Relaxed structures: Ba2LaNbO6

In Ba2LaNbO6, every Ba atom was replaced by Mg, Ca or Pb. Each began in the structure of Ba2LaNbO6, and the atoms and the lattice relaxed within its symmetry.

Ba2LaNbO6 (I4/m), relaxed in PBEsol (Quantum ESPRESSO):
{"group": "I4/m", "cell": {"a": 6.035, "c": 8.725}, "sites": [["Ba", "4d", 0, 0.5, 0.25], ["La", "2a", 0, 0, 0], ["Nb", "2b", 0, 0, 0.5], ["O", "4e", 0, 0, 0.2704], ["O", "8h", 0.1725, 0.7175, 0.5]]}

Pb2LaNbO6 (I4/m), held on the lattice of Ba2LaNbO6, relaxed in PBEsol (Quantum ESPRESSO):
{"group": "I4/m", "cell": {"a": 6.036, "c": 8.725}, "sites": [["La", "2a", 0, 0, 0], ["Nb", "2b", 0, 0, 0.5], ["O", "4e", 0, 0, 0.2705], ["O", "8h", 0.1534, 0.7031, 0.5], ["Pb", "4d", 0, 0.5, 0.25]]}
